Relaxed surfaces of Nb3AlC2 (P63/mmc)

Miller indices refer to the conventional cell with roughly a = 3.1 Å, c = 19.2 Å. A slab's termination, or an adsorbate's site, needn't be the most stable one. Unless it was free, the lattice is the bulk crystal's, which may come from another functional.

A (10-10) slab (8 Al, 16 C and 24 Nb atoms), relaxed in r2SCAN:
48
Lattice="3.1125 0 0 0 19.2218 0 0 0 28.2576" pbc="T T F"
Al 0 4.805 7.629
Nb 1.556 2.594 8.492
Nb 1.556 7.017 8.492
C 0 1.289 9.1
C 0 8.322 9.1
Nb 1.556 0.093 10.167
Al 1.556 4.805 10.208
Nb 1.556 9.518 10.167
C 0 10.969 10.899
C 0 17.863 10.899
Nb 0 2.572 11.018
Nb 0 7.039 11.018
C 1.556 1.31 11.886
C 1.556 8.3 11.886
Nb 1.556 12.065 11.854
Nb 1.556 16.768 11.854
Al 0 14.416 12.729
Nb 0 0.032 12.823
Al 0 4.805 12.82
Nb 0 9.579 12.823
C 1.556 10.944 13.64
C 1.556 17.889 13.64
Nb 1.556 2.559 13.675
Nb 1.556 7.052 13.675
C 0 1.333 14.617
C 0 8.278 14.617
Nb 0 12.17 14.583
Nb 0 16.663 14.583
Nb 1.556 9.643 15.435
Al 1.556 14.416 15.438
Nb 1.556 19.19 15.435
Al 1.556 4.805 15.529
Nb 0 2.454 16.403
Nb 0 7.157 16.403
C 0 10.921 16.372
C 0 17.911 16.372
Nb 1.556 12.183 17.24
Nb 1.556 16.65 17.24
C 1.556 1.358 17.358
C 1.556 8.252 17.358
Al 0 14.416 18.05
Nb 0 9.704 18.091
Nb 0 19.129 18.091
C 1.556 10.9 19.157
C 1.556 17.933 19.157
Nb 0 12.204 19.765
Nb 0 16.628 19.765
Al 1.556 14.416 20.629

A (10-11) slab (8 Al, 16 C and 24 Nb atoms), relaxed in r2SCAN with the first 22 atoms held:
48
Lattice="3.1125 0 0 1.5563 19.4099 0 0 0 28.2608" pbc="T T F"
C 3.113 10.328 11.8
Nb 1.556 18.661 12.061
C 1.556 7.584 12.323
Al 3.113 4.01 12.729
C 3.113 17.227 12.768
Nb 1.556 11.434 12.863
Nb 1.556 1.667 13.307
Nb 3.113 8.769 13.396
Nb 1.556 15.871 13.485
Nb 1.556 6.104 13.93
C 3.113 0.311 14.025
Al 3.113 13.528 14.063
C 1.556 9.954 14.47
Nb 3.113 18.287 14.731
C 3.113 7.21 14.992
Al 1.556 3.636 15.398
C 1.556 16.853 15.437
Nb 3.113 11.06 15.532
Nb 3.113 1.293 15.977
Nb 1.556 8.395 16.066
Nb 3.113 15.497 16.154
Nb 3.113 5.729 16.599
Al 3.113 4.728 7.647
Nb 1.556 2.398 8.164
C 3.113 1.022 8.582
Nb 1.556 6.824 8.789
Nb 3.113 19.098 9.467
C 3.113 8.029 9.579
C 1.556 17.547 9.996
Al 1.556 4.365 10.166
Nb 3.113 2.032 10.659
Nb 1.556 9.065 10.815
Nb 3.113 16.353 10.81
C 1.556 0.665 11.338
Nb 3.113 6.473 11.278
Al 1.556 13.953 11.454
Al 1.556 13.143 16.726
C 1.556 0.038 16.767
C 3.113 9.553 17.138
Nb 1.556 17.89 17.296
C 1.556 6.723 17.701
Nb 1.556 10.673 18.191
C 3.113 16.561 18.201
Nb 3.113 8.058 18.635
Nb 1.556 15.202 18.666
Al 3.113 12.87 19.248
C 1.556 9.105 19.869
Nb 3.113 10.259 20.62

A (20-21) slab (16 Al, 32 C and 48 Nb atoms), relaxed in r2SCAN with the first 54 atoms held:
96
Lattice="3.1125 0 0 1.5563 38.538 0 0 0 29.1882" pbc="T T F"
C 1.556 1.005 11.628
Nb 1.556 28.574 11.759
C 3.113 17.604 11.891
C 1.556 7.954 12.115
Al 1.556 33.367 12.096
Nb 3.113 21.482 12.163
Nb 1.556 11.832 12.387
Nb 1.556 38.161 12.432
Nb 3.113 25.952 12.476
Nb 1.556 16.301 12.7
C 3.113 29.83 12.748
Al 3.113 4.417 12.768
C 1.556 20.18 12.972
Nb 3.113 9.21 13.104
C 3.113 36.779 13.236
Al 3.113 14.004 13.44
Nb 1.556 2.119 13.507
C 1.556 27.129 13.46
Nb 1.556 31.007 13.732
Nb 1.556 6.588 13.821
Nb 3.113 18.798 13.776
Nb 1.556 35.476 14.045
C 1.556 10.467 14.093
Al 3.113 23.591 14.112
C 3.113 0.816 14.317
Nb 3.113 28.385 14.448
C 1.556 17.416 14.58
C 3.113 7.765 14.804
Al 3.113 33.179 14.785
Nb 1.556 21.294 14.852
Nb 3.113 11.644 15.076
Nb 3.113 37.972 15.121
Nb 1.556 25.763 15.165
Nb 3.113 16.113 15.389
C 1.556 29.641 15.437
Al 1.556 4.228 15.457
C 3.113 19.991 15.661
Nb 1.556 9.022 15.793
C 1.556 36.59 15.924
Al 1.556 13.815 16.129
C 3.113 26.94 16.149
Nb 3.113 1.931 16.196
Nb 3.113 30.818 16.42
Nb 3.113 6.4 16.51
Nb 1.556 18.609 16.465
Nb 3.113 35.288 16.734
C 3.113 10.278 16.782
Al 1.556 23.403 16.801
C 1.556 0.628 17.006
Nb 1.556 28.197 17.137
C 3.113 17.227 17.269
C 1.556 7.577 17.493
Nb 3.113 21.105 17.541
Al 1.556 32.99 17.473
Al 3.113 4.799 7.663
Nb 1.556 2.502 8.33
Nb 1.556 6.976 8.649
C 3.113 1.156 8.843
Al 3.113 23.959 8.99
C 3.113 8.238 9.356
Nb 1.556 21.662 9.658
Nb 3.113 38.428 9.824
Nb 1.556 26.145 9.964
Al 1.556 4.61 10.19
C 3.113 20.317 10.181
Nb 1.556 9.357 10.51
C 1.556 36.909 10.451
C 3.113 27.419 10.643
Nb 3.113 2.312 10.84
Nb 3.113 6.792 11.151
Nb 1.556 19.058 11.184
Nb 3.113 35.77 11.341
C 3.113 10.773 11.354
Al 1.556 23.781 11.515
Nb 1.556 11.463 17.745
Nb 1.556 37.72 17.707
Nb 3.113 25.662 17.867
Nb 1.556 15.941 18.061
C 3.113 29.441 18.128
Nb 3.113 8.924 18.395
C 1.556 19.913 18.418
Al 3.113 13.648 18.711
C 3.113 36.47 18.714
C 1.556 26.691 18.906
Nb 3.113 18.393 19.054
Nb 1.556 30.638 19.101
Nb 1.556 35.153 19.273
C 1.556 10.038 19.556
Nb 3.113 28.084 19.741
C 1.556 17.123 20.041
Al 3.113 32.888 20.02
Nb 3.113 11.3 20.256
Nb 3.113 15.776 20.566
C 1.556 29.211 20.899
Al 1.556 13.48 21.241
Nb 3.113 30.414 21.564

A (10-12) slab (8 Al, 16 C and 24 Nb atoms), relaxed in r2SCAN:
48
Lattice="3.1125 0 0 0 19.9635 0 0 0 27.4121" pbc="T T F"
Nb 1.556 6.425 7.617
C 0 7.459 8.505
Al 1.556 3.737 8.667
Nb 0 1.391 8.932
C 1.556 19.948 9.193
Nb 1.556 8.34 9.862
Nb 0 18.52 9.904
Nb 0 5.738 10.01
C 1.556 16.924 10.227
C 0 9.526 10.914
Nb 0 15.641 10.885
Al 0 3.156 11.166
C 1.556 6.72 11.201
Al 1.556 13.204 11.212
Nb 1.556 0.764 11.371
C 0 19.263 11.858
Nb 1.556 10.422 12.067
Nb 0 7.744 12.436
Nb 1.556 17.775 12.45
Nb 1.556 5.085 12.629
C 0 16.258 12.906
Nb 1.556 14.847 13.521
C 1.556 8.873 13.556
Al 0 12.412 13.624
Al 1.556 2.457 13.788
Nb 0 0.022 13.891
C 0 5.995 13.857
C 1.556 18.574 14.506
Nb 0 9.783 14.784
Nb 1.556 7.125 14.976
Nb 0 17.057 14.962
Nb 0 4.446 15.346
C 1.556 15.568 15.555
Nb 0 14.104 16.042
Al 0 1.664 16.2
C 0 8.148 16.211
Al 1.556 11.712 16.246
C 1.556 5.342 16.499
Nb 1.556 19.19 16.527
C 0 17.908 17.185
Nb 1.556 9.13 17.402
Nb 0 6.528 17.55
Nb 1.556 16.312 17.508
C 0 14.883 18.22
Nb 1.556 13.478 18.48
Al 0 11.132 18.745
C 1.556 7.409 18.907
Nb 0 8.443 19.796
